Relaxed structures from a DFT study of Se on Si's site at the antiphase boundary on (110) in SiC (F-43m)

They can include metastable forms and reference structures, such as a clean host or a free molecule. Learned potentials proposed many of the starting structures, and made any amorphous part.

A guest at one site (C176SeSi175), relaxed in r2SCAN:
352
Lattice="6.1609 -8.7129 0 6.1609 8.7129 0 0 0 34.0665" pbc="T T T"
C 6.021 -5.159 0.649
C 3.22 3.554 0.649
Si 4.574 -6.352 0.653
Si 1.54 -1.971 0.671
Si 4.622 -1.972 0.667
Si 7.701 -1.969 0.668
Si 10.78 -1.972 0.667
C 3.083 -0.887 0.672
C 6.161 -0.885 0.674
C 9.241 -0.885 0.674
Si 4.667 2.361 0.653
Si 7.701 2.382 0.672
C 6.171 3.478 0.68
C 9.231 3.478 0.68
C 6.158 7.826 0.672
Se 7.701 -6.063 1.049
Si 6.131 -8.552 2.225
Si 3.078 -4.145 2.227
C 4.613 -3.047 2.216
C 7.701 -3.047 2.203
Si 3.111 0.161 2.225
Si 6.166 0.201 2.222
Si 9.236 0.201 2.222
C 4.619 1.294 2.203
C 7.701 1.294 2.206
C 10.784 1.294 2.203
Si 6.163 4.568 2.227
C 4.628 5.666 2.216
C 7.701 5.656 2.208
Si 6.159 -4.127 2.253
Si 9.243 -4.127 2.253
C 1.54 1.175 2.322
Si 4.615 -6.329 3.746
Si 1.54 -1.972 3.745
Si 7.701 -1.966 3.742
Si 4.626 2.384 3.746
Si 7.701 2.384 3.74
Si 7.701 -6.309 3.772
C 6.149 -5.244 3.787
Si 4.621 -1.971 3.753
Si 10.781 -1.971 3.753
C 3.084 -0.889 3.794
C 6.16 -0.884 3.78
C 9.242 -0.884 3.78
C 3.092 3.469 3.787
C 6.162 3.471 3.776
C 9.24 3.471 3.776
C 6.157 7.824 3.794
Si 6.161 -8.498 5.34
Si 3.081 -4.147 5.332
Si 6.157 -4.146 5.34
Si 9.245 -4.146 5.34
C 4.621 -3.065 5.262
C 7.701 -3.066 5.254
Si 3.08 0.215 5.34
Si 6.161 0.211 5.333
Si 9.241 0.211 5.333
C 1.54 1.296 5.279
C 4.622 1.292 5.258
C 7.701 1.294 5.255
C 10.781 1.292 5.258
Si 6.161 4.566 5.332
C 4.621 5.648 5.262
C 7.701 5.648 5.257
Si 4.621 -6.338 6.782
Si 7.701 -6.337 6.798
Si 1.54 -1.983 6.783
Si 4.621 -1.982 6.785
Si 7.701 -1.984 6.781
Si 10.781 -1.982 6.785
Si 4.621 2.374 6.782
Si 7.701 2.373 6.781
C 6.161 -5.245 6.918
C 3.081 -0.889 6.916
C 6.162 -0.889 6.912
C 9.241 -0.889 6.912
C 3.08 3.468 6.918
C 6.161 3.467 6.912
C 9.241 3.467 6.912
C 6.16 7.823 6.916
C 6.161 -4.557 8.402
C 3.08 -0.202 8.401
C 6.161 -0.202 8.398
C 9.241 -0.202 8.398
C 3.081 4.156 8.402
C 6.161 4.155 8.398
C 9.242 4.155 8.398
C 6.161 8.511 8.401
Si 4.621 -3.464 8.53
Si 7.701 -3.464 8.53
Si 1.54 0.892 8.536
Si 4.621 0.892 8.529
Si 7.701 0.892 8.528
Si 10.782 0.892 8.529
Si 4.62 5.249 8.53
Si 7.701 5.248 8.528
Si 6.161 -5.658 9.981
Si 3.08 -1.301 9.98
Si 6.161 -1.301 9.979
Si 9.242 -1.301 9.979
Si 3.08 3.055 9.981
Si 6.161 3.055 9.978
Si 9.242 3.055 9.978
Si 6.161 7.412 9.98
C 4.621 -2.382 10.054
C 7.701 -2.382 10.053
C 1.54 1.974 10.058
C 4.621 1.974 10.053
C 7.701 1.974 10.052
C 10.782 1.974 10.053
C 4.621 6.33 10.054
C 7.701 6.33 10.053
C 6.161 -4.561 11.531
C 3.08 -0.205 11.531
C 6.161 -0.205 11.53
C 9.241 -0.204 11.53
C 3.081 4.152 11.531
C 6.161 4.152 11.529
C 9.241 4.152 11.529
C 6.161 8.508 11.531
Si 4.621 -3.474 11.566
Si 7.701 -3.474 11.566
Si 1.54 0.882 11.569
Si 4.621 0.882 11.566
Si 7.701 0.882 11.565
Si 10.782 0.882 11.566
Si 4.621 5.239 11.566
Si 7.701 5.238 11.566
Si 6.161 -5.654 13.083
C 4.621 -2.385 13.099
C 7.701 -2.385 13.098
Si 3.081 -1.298 13.082
Si 6.161 -1.298 13.082
Si 9.241 -1.298 13.082
C 1.54 1.971 13.1
C 4.621 1.971 13.098
C 7.701 1.971 13.098
C 10.782 1.971 13.098
Si 3.08 3.059 13.083
Si 6.161 3.059 13.082
Si 9.241 3.059 13.082
C 4.621 6.328 13.099
C 7.701 6.327 13.098
Si 6.161 7.415 13.082
C 6.161 -4.563 14.625
Si 4.621 -3.473 14.632
Si 7.701 -3.473 14.632
C 3.08 -0.206 14.625
C 6.161 -0.206 14.625
C 9.241 -0.206 14.625
Si 1.54 0.883 14.633
Si 4.621 0.883 14.632
Si 7.701 0.883 14.632
Si 10.782 0.883 14.632
C 3.08 4.15 14.625
C 6.161 4.15 14.625
C 9.241 4.15 14.625
Si 4.621 5.239 14.632
Si 7.701 5.239 14.632
C 6.161 8.506 14.625
Si 6.161 -5.653 16.169
C 4.621 -2.385 16.168
C 7.701 -2.385 16.168
Si 3.08 -1.297 16.169
Si 6.161 -1.296 16.168
Si 9.241 -1.296 16.168
C 1.54 1.971 16.169
C 4.621 1.971 16.168
C 7.701 1.971 16.168
C 10.782 1.971 16.168
Si 3.08 3.06 16.169
Si 6.161 3.06 16.168
Si 9.241 3.06 16.168
C 4.621 6.328 16.168
C 7.701 6.328 16.168
Si 6.161 7.416 16.169
C 6.161 -4.563 17.711
Si 4.621 -3.473 17.705
Si 7.701 -3.473 17.705
C 3.08 -0.206 17.711
C 6.161 -0.206 17.711
C 9.241 -0.206 17.711
Si 1.54 0.883 17.705
Si 4.621 0.883 17.705
Si 7.701 0.883 17.705
Si 10.782 0.883 17.705
C 3.08 4.15 17.711
C 6.161 4.15 17.711
C 9.241 4.15 17.711
Si 4.621 5.24 17.705
Si 7.701 5.239 17.705
C 6.161 8.507 17.711
C 4.621 -2.385 19.238
C 7.701 -2.385 19.238
C 1.54 1.971 19.238
C 4.621 1.971 19.238
C 7.701 1.971 19.238
C 10.782 1.971 19.238
C 4.621 6.328 19.238
C 7.701 6.328 19.238
Si 6.161 -5.654 19.255
Si 3.08 -1.298 19.255
Si 6.161 -1.297 19.255
Si 9.241 -1.297 19.255
Si 3.08 3.059 19.255
Si 6.161 3.059 19.255
Si 9.241 3.059 19.255
Si 6.161 7.415 19.255
C 6.161 -4.561 20.806
Si 4.621 -3.474 20.77
Si 7.701 -3.474 20.77
C 3.08 -0.205 20.806
C 6.161 -0.204 20.806
C 9.241 -0.204 20.806
Si 1.54 0.882 20.77
Si 4.621 0.882 20.77
Si 7.701 0.882 20.771
Si 10.782 0.882 20.77
C 3.08 4.152 20.806
C 6.161 4.152 20.806
C 9.241 4.152 20.806
Si 4.621 5.239 20.77
Si 7.701 5.239 20.771
C 6.161 8.508 20.806
C 4.621 -2.382 22.283
C 7.701 -2.382 22.282
C 1.54 1.974 22.282
C 4.621 1.974 22.283
C 7.701 1.974 22.283
C 10.782 1.974 22.283
C 4.621 6.33 22.283
C 7.701 6.33 22.283
Si 6.161 -5.658 22.357
Si 3.08 -1.301 22.357
Si 6.161 -1.301 22.357
Si 9.241 -1.301 22.357
Si 3.08 3.055 22.357
Si 6.161 3.055 22.358
Si 9.241 3.055 22.358
Si 6.161 7.412 22.357
Si 4.621 -3.464 23.807
Si 7.701 -3.464 23.806
Si 1.54 0.892 23.806
Si 4.621 0.892 23.807
Si 7.701 0.892 23.807
Si 10.782 0.892 23.807
Si 4.62 5.249 23.807
Si 7.701 5.249 23.807
C 6.161 -4.558 23.936
C 3.08 -0.201 23.937
C 6.161 -0.201 23.937
C 9.241 -0.201 23.937
C 3.08 4.155 23.936
C 6.161 4.155 23.937
C 9.241 4.155 23.937
C 6.161 8.512 23.937
C 6.161 -5.245 25.421
C 3.081 -0.889 25.422
C 6.161 -0.889 25.422
C 9.241 -0.889 25.422
C 3.08 3.468 25.421
C 6.161 3.467 25.423
C 9.241 3.467 25.423
C 6.161 7.824 25.422
Si 7.701 -6.339 25.55
Si 4.621 -6.339 25.553
Si 1.54 -1.983 25.553
Si 4.621 -1.982 25.552
Si 7.701 -1.982 25.552
Si 10.782 -1.982 25.552
Si 4.62 2.374 25.553
Si 7.701 2.374 25.553
Si 6.161 -8.502 27.001
Si 3.08 -4.145 27.003
Si 6.161 -4.145 27
Si 9.242 -4.145 27
Si 3.08 0.211 27.001
Si 6.161 0.211 27.002
Si 9.242 0.211 27.002
Si 6.161 4.568 27.003
C 4.621 -3.064 27.076
C 7.701 -3.064 27.075
C 1.54 1.292 27.071
C 4.621 1.292 27.076
C 7.701 1.293 27.078
C 10.782 1.292 27.076
C 4.621 5.649 27.076
C 7.701 5.649 27.077
C 6.161 -5.243 28.548
C 3.08 3.47 28.548
Si 4.621 -6.329 28.589
Si 7.701 -6.33 28.585
Si 1.54 -1.972 28.591
Si 4.62 -1.972 28.589
Si 7.701 -1.971 28.587
Si 10.782 -1.972 28.589
C 3.08 -0.885 28.553
C 6.161 -0.885 28.554
C 9.241 -0.885 28.554
Si 4.62 2.384 28.589
Si 7.701 2.385 28.591
C 6.161 3.471 28.555
C 9.241 3.471 28.555
C 6.161 7.827 28.553
Si 6.164 -8.504 30.106
Si 6.163 -4.151 30.097
Si 9.24 -4.151 30.097
Si 3.08 -4.148 30.107
C 4.623 -3.063 30.121
C 7.701 -3.063 30.119
Si 3.077 0.209 30.106
Si 6.161 0.209 30.105
Si 9.241 0.209 30.105
C 1.54 1.299 30.112
C 4.62 1.295 30.123
C 7.701 1.296 30.124
C 10.782 1.295 30.123
Si 6.161 4.564 30.107
C 4.619 5.65 30.121
C 7.701 5.652 30.124
C 6.161 -5.242 31.641
Si 7.701 -1.973 31.649
C 3.083 -0.885 31.647
C 6.163 -0.885 31.648
C 9.239 -0.885 31.648
C 3.08 3.471 31.641
C 6.158 7.828 31.647
Si 4.621 -6.33 31.658
Si 7.701 -6.338 31.664
Si 1.54 -1.969 31.656
Si 4.617 -1.966 31.651
Si 10.786 -1.966 31.651
Si 4.62 2.383 31.658
Si 7.701 2.383 31.659
C 6.161 3.473 31.653
C 9.241 3.473 31.653
Si 6.144 -4.13 33.146
Si 9.258 -4.13 33.146
C 1.54 1.262 33.149
Si 6.171 -8.5 33.194
Si 3.078 -4.148 33.195
C 4.614 -3.05 33.191
C 7.701 -3.067 33.194
Si 3.07 0.213 33.194
Si 6.161 0.2 33.192
Si 9.241 0.2 33.192
C 4.624 1.289 33.191
C 7.701 1.294 33.198
C 10.778 1.289 33.191
Si 6.163 4.565 33.195
C 4.628 5.663 33.191
C 7.701 5.655 33.197

A guest at one site (C176SeSi175), relaxed in r2SCAN:
352
Lattice="6.1609 -8.7129 0 6.1609 8.7129 0 0 0 34.0665" pbc="T T T"
Si 4.631 -6.32 0.672
C 6.111 -5.202 0.679
Si 1.541 -1.98 0.671
Si 4.621 -1.983 0.671
Si 7.698 -1.973 0.671
Si 10.776 -1.973 0.671
C 3.077 -0.896 0.678
C 6.157 -0.881 0.678
C 9.238 -0.884 0.678
Se 1.921 2.112 0.67
Si 4.653 2.365 0.671
Si 7.71 2.385 0.671
C 6.176 3.475 0.678
C 9.239 3.473 0.678
C 3.193 3.593 0.679
C 6.159 7.835 0.678
Si 6.113 -8.526 2.242
Si 6.159 -4.154 2.215
Si 3.084 -4.146 2.221
C 4.62 -3.055 2.216
C 7.694 -3.053 2.212
Si 3.111 0.182 2.23
Si 6.165 0.207 2.229
Si 9.235 0.209 2.222
C 4.628 1.299 2.219
C 7.701 1.297 2.207
C 10.773 1.298 2.207
Si 6.166 4.564 2.226
C 4.631 5.662 2.214
C 7.701 5.654 2.21
Si 9.24 -4.102 2.255
C 1.514 1.218 2.347
Si 4.62 -6.327 3.741
Si 1.544 -1.976 3.745
Si 4.624 -1.978 3.75
Si 7.696 -1.969 3.747
Si 4.625 2.385 3.748
Si 7.701 2.386 3.741
Si 7.685 -6.305 3.791
C 6.155 -5.234 3.782
Si 10.782 -1.973 3.753
C 3.088 -0.895 3.792
C 6.16 -0.884 3.782
C 9.241 -0.885 3.779
C 3.077 3.475 3.777
C 6.161 3.474 3.779
C 9.241 3.473 3.777
C 6.16 7.82 3.79
Si 6.16 -8.5 5.336
Si 3.08 -4.146 5.332
Si 6.158 -4.141 5.336
Si 9.239 -4.142 5.34
C 4.621 -3.065 5.264
C 7.7 -3.062 5.26
Si 3.084 0.209 5.337
Si 6.16 0.214 5.332
Si 9.24 0.213 5.331
C 1.543 1.291 5.275
C 4.619 1.296 5.26
C 7.701 1.295 5.256
C 10.782 1.294 5.257
Si 6.161 4.568 5.332
C 4.618 5.647 5.262
C 7.701 5.648 5.26
Si 4.62 -6.338 6.782
Si 7.702 -6.337 6.796
Si 1.54 -1.982 6.783
Si 4.62 -1.982 6.785
Si 7.7 -1.98 6.784
Si 10.78 -1.981 6.785
Si 4.62 2.375 6.785
Si 7.701 2.374 6.782
C 6.161 -5.245 6.915
C 3.08 -0.888 6.916
C 6.16 -0.887 6.913
C 9.241 -0.887 6.912
C 3.08 3.469 6.916
C 6.16 3.468 6.913
C 9.241 3.467 6.912
C 6.16 7.824 6.914
C 6.16 -4.557 8.4
C 3.08 -0.201 8.401
C 6.16 -0.2 8.399
C 9.241 -0.2 8.399
C 3.08 4.157 8.401
C 6.16 4.156 8.399
C 9.241 4.156 8.398
C 6.16 8.511 8.4
Si 4.62 -3.463 8.53
Si 7.7 -3.462 8.53
Si 1.539 0.891 8.535
Si 4.62 0.893 8.53
Si 7.7 0.893 8.528
Si 10.781 0.893 8.529
Si 4.62 5.25 8.53
Si 7.7 5.249 8.529
Si 6.16 -5.657 9.98
Si 3.08 -1.301 9.98
Si 6.16 -1.3 9.979
Si 9.241 -1.3 9.979
Si 3.08 3.056 9.981
Si 6.16 3.056 9.979
Si 9.241 3.056 9.978
Si 6.16 7.412 9.979
C 4.62 -2.382 10.054
C 7.7 -2.381 10.054
C 1.54 1.975 10.056
C 4.62 1.975 10.054
C 7.7 1.975 10.052
C 10.781 1.975 10.053
C 4.62 6.331 10.054
C 7.701 6.331 10.053
C 6.16 -4.56 11.531
C 3.08 -0.204 11.531
C 6.16 -0.204 11.53
C 9.241 -0.204 11.53
C 3.08 4.153 11.531
C 6.16 4.153 11.53
C 9.241 4.153 11.53
C 6.16 8.509 11.53
Si 4.62 -3.473 11.566
Si 7.7 -3.473 11.566
Si 1.54 0.883 11.568
Si 4.62 0.883 11.566
Si 7.7 0.883 11.566
Si 10.781 0.883 11.566
Si 4.62 5.24 11.566
Si 7.701 5.239 11.566
Si 6.16 -5.653 13.082
C 4.62 -2.384 13.099
C 7.7 -2.384 13.099
Si 3.08 -1.297 13.082
Si 6.16 -1.297 13.082
Si 9.241 -1.297 13.082
C 1.539 1.972 13.1
C 4.62 1.972 13.099
C 7.7 1.972 13.098
C 10.781 1.972 13.098
Si 3.08 3.06 13.083
Si 6.16 3.06 13.082
Si 9.241 3.06 13.082
C 4.62 6.329 13.099
C 7.7 6.328 13.098
Si 6.16 7.416 13.082
C 6.16 -4.562 14.625
Si 4.62 -3.472 14.632
Si 7.7 -3.472 14.632
C 3.08 -0.205 14.625
C 6.16 -0.205 14.625
C 9.241 -0.205 14.625
Si 1.539 0.884 14.633
Si 4.62 0.884 14.632
Si 7.7 0.884 14.632
Si 10.781 0.884 14.632
C 3.08 4.151 14.625
C 6.16 4.151 14.625
C 9.241 4.151 14.625
Si 4.62 5.24 14.632
Si 7.7 5.24 14.632
C 6.16 8.507 14.625
Si 6.16 -5.652 16.168
C 4.62 -2.384 16.168
C 7.7 -2.384 16.168
Si 3.08 -1.296 16.168
Si 6.16 -1.296 16.168
Si 9.241 -1.296 16.168
C 1.539 1.972 16.169
C 4.62 1.972 16.168
C 7.7 1.972 16.168
C 10.781 1.972 16.168
Si 3.08 3.061 16.169
Si 6.16 3.061 16.168
Si 9.241 3.061 16.168
C 4.62 6.329 16.168
C 7.7 6.329 16.168
Si 6.16 7.417 16.168
C 6.16 -4.562 17.712
Si 4.62 -3.472 17.705
Si 7.7 -3.472 17.705
C 3.08 -0.205 17.712
C 6.16 -0.205 17.712
C 9.241 -0.205 17.712
Si 1.539 0.884 17.705
Si 4.62 0.884 17.705
Si 7.7 0.884 17.705
Si 10.781 0.884 17.705
C 3.08 4.151 17.712
C 6.16 4.151 17.712
C 9.241 4.151 17.712
Si 4.62 5.24 17.705
Si 7.7 5.24 17.705
C 6.16 8.507 17.712
C 4.62 -2.384 19.238
C 7.7 -2.384 19.238
C 1.539 1.972 19.238
C 4.62 1.972 19.238
C 7.7 1.972 19.238
C 10.781 1.972 19.238
C 4.62 6.329 19.238
C 7.7 6.328 19.238
Si 6.16 -5.653 19.255
Si 3.08 -1.297 19.255
Si 6.16 -1.297 19.255
Si 9.241 -1.297 19.255
Si 3.08 3.06 19.255
Si 6.16 3.06 19.255
Si 9.241 3.06 19.255
Si 6.16 7.416 19.255
C 6.16 -4.56 20.806
Si 4.62 -3.473 20.77
Si 7.7 -3.473 20.77
C 3.08 -0.204 20.806
C 6.16 -0.204 20.806
C 9.241 -0.204 20.806
Si 1.539 0.883 20.77
Si 4.62 0.883 20.77
Si 7.7 0.883 20.771
Si 10.781 0.883 20.771
C 3.08 4.153 20.806
C 6.16 4.153 20.806
C 9.241 4.153 20.806
Si 4.62 5.24 20.77
Si 7.7 5.239 20.771
C 6.16 8.509 20.806
C 4.62 -2.382 22.283
C 7.7 -2.381 22.283
C 1.539 1.975 22.282
C 4.62 1.975 22.283
C 7.7 1.975 22.284
C 10.781 1.975 22.283
C 4.62 6.331 22.283
C 7.7 6.331 22.283
Si 6.16 -5.657 22.357
Si 3.08 -1.3 22.357
Si 6.16 -1.3 22.358
Si 9.241 -1.3 22.358
Si 3.08 3.056 22.357
Si 6.16 3.056 22.358
Si 9.241 3.056 22.358
Si 6.16 7.413 22.357
Si 4.62 -3.463 23.807
Si 7.7 -3.463 23.807
Si 1.54 0.893 23.805
Si 4.62 0.893 23.807
Si 7.7 0.893 23.808
Si 10.781 0.893 23.807
Si 4.62 5.249 23.807
Si 7.7 5.249 23.807
C 6.16 -4.557 23.936
C 3.08 -0.201 23.936
C 6.16 -0.2 23.937
C 9.241 -0.2 23.938
C 3.079 4.156 23.936
C 6.16 4.156 23.937
C 9.241 4.156 23.938
C 6.16 8.512 23.937
C 6.16 -5.244 25.422
C 3.08 -0.889 25.421
C 6.16 -0.888 25.423
C 9.241 -0.888 25.423
C 3.08 3.469 25.422
C 6.16 3.468 25.423
C 9.241 3.468 25.423
C 6.16 7.824 25.422
Si 7.7 -6.338 25.549
Si 4.62 -6.338 25.553
Si 1.54 -1.982 25.553
Si 4.62 -1.982 25.552
Si 7.7 -1.981 25.553
Si 10.781 -1.982 25.552
Si 4.62 2.375 25.552
Si 7.7 2.375 25.554
Si 6.16 -8.502 27.001
Si 3.08 -4.145 27.003
Si 6.16 -4.145 27.002
Si 9.241 -4.143 27.001
Si 3.08 0.211 27
Si 6.16 0.212 27.003
Si 9.241 0.212 27.003
Si 6.16 4.568 27.003
C 4.62 -3.063 27.076
C 7.7 -3.062 27.077
C 1.539 1.292 27.07
C 4.62 1.294 27.076
C 7.7 1.293 27.078
C 10.781 1.293 27.077
C 4.62 5.65 27.076
C 7.7 5.649 27.077
Si 4.62 -6.328 28.59
Si 7.702 -6.328 28.578
C 6.161 -5.242 28.553
Si 1.54 -1.972 28.59
Si 4.62 -1.972 28.589
Si 7.7 -1.97 28.59
Si 10.78 -1.971 28.588
C 3.08 -0.885 28.551
C 6.16 -0.884 28.555
C 9.241 -0.884 28.555
Si 4.62 2.385 28.589
Si 7.701 2.385 28.592
C 3.079 3.472 28.552
C 6.16 3.471 28.555
C 9.241 3.471 28.555
C 6.16 7.828 28.553
Si 6.16 -8.504 30.103
Si 3.08 -4.15 30.108
Si 6.158 -4.145 30.104
Si 9.239 -4.146 30.1
C 4.621 -3.063 30.118
C 7.7 -3.059 30.122
Si 3.084 0.206 30.103
Si 6.16 0.21 30.108
Si 9.24 0.209 30.108
C 1.543 1.294 30.107
C 4.619 1.298 30.122
C 7.701 1.297 30.126
C 10.781 1.297 30.125
Si 6.161 4.565 30.107
C 4.618 5.65 30.12
C 7.701 5.651 30.122
Si 7.684 -6.307 31.611
C 6.156 -5.233 31.65
Si 10.782 -1.974 31.649
C 3.089 -0.894 31.64
C 6.16 -0.882 31.649
C 6.159 7.821 31.641
Si 4.62 -6.329 31.661
Si 1.544 -1.977 31.657
Si 4.624 -1.979 31.653
Si 7.696 -1.97 31.656
C 9.241 -0.883 31.653
Si 4.625 2.384 31.655
Si 7.701 2.384 31.661
C 3.076 3.475 31.655
C 6.161 3.476 31.652
C 9.241 3.475 31.654
C 1.513 1.214 33.057
Si 6.113 -8.528 33.181
Si 6.159 -4.156 33.209
Si 3.084 -4.148 33.202
Si 9.24 -4.104 33.169
C 4.62 -3.055 33.191
C 7.695 -3.054 33.195
Si 3.11 0.183 33.194
Si 6.165 0.206 33.194
Si 9.235 0.208 33.201
C 4.628 1.299 33.187
C 7.701 1.296 33.199
C 10.773 1.298 33.2
Si 6.167 4.563 33.197
C 4.631 5.661 33.192
C 7.701 5.654 33.197
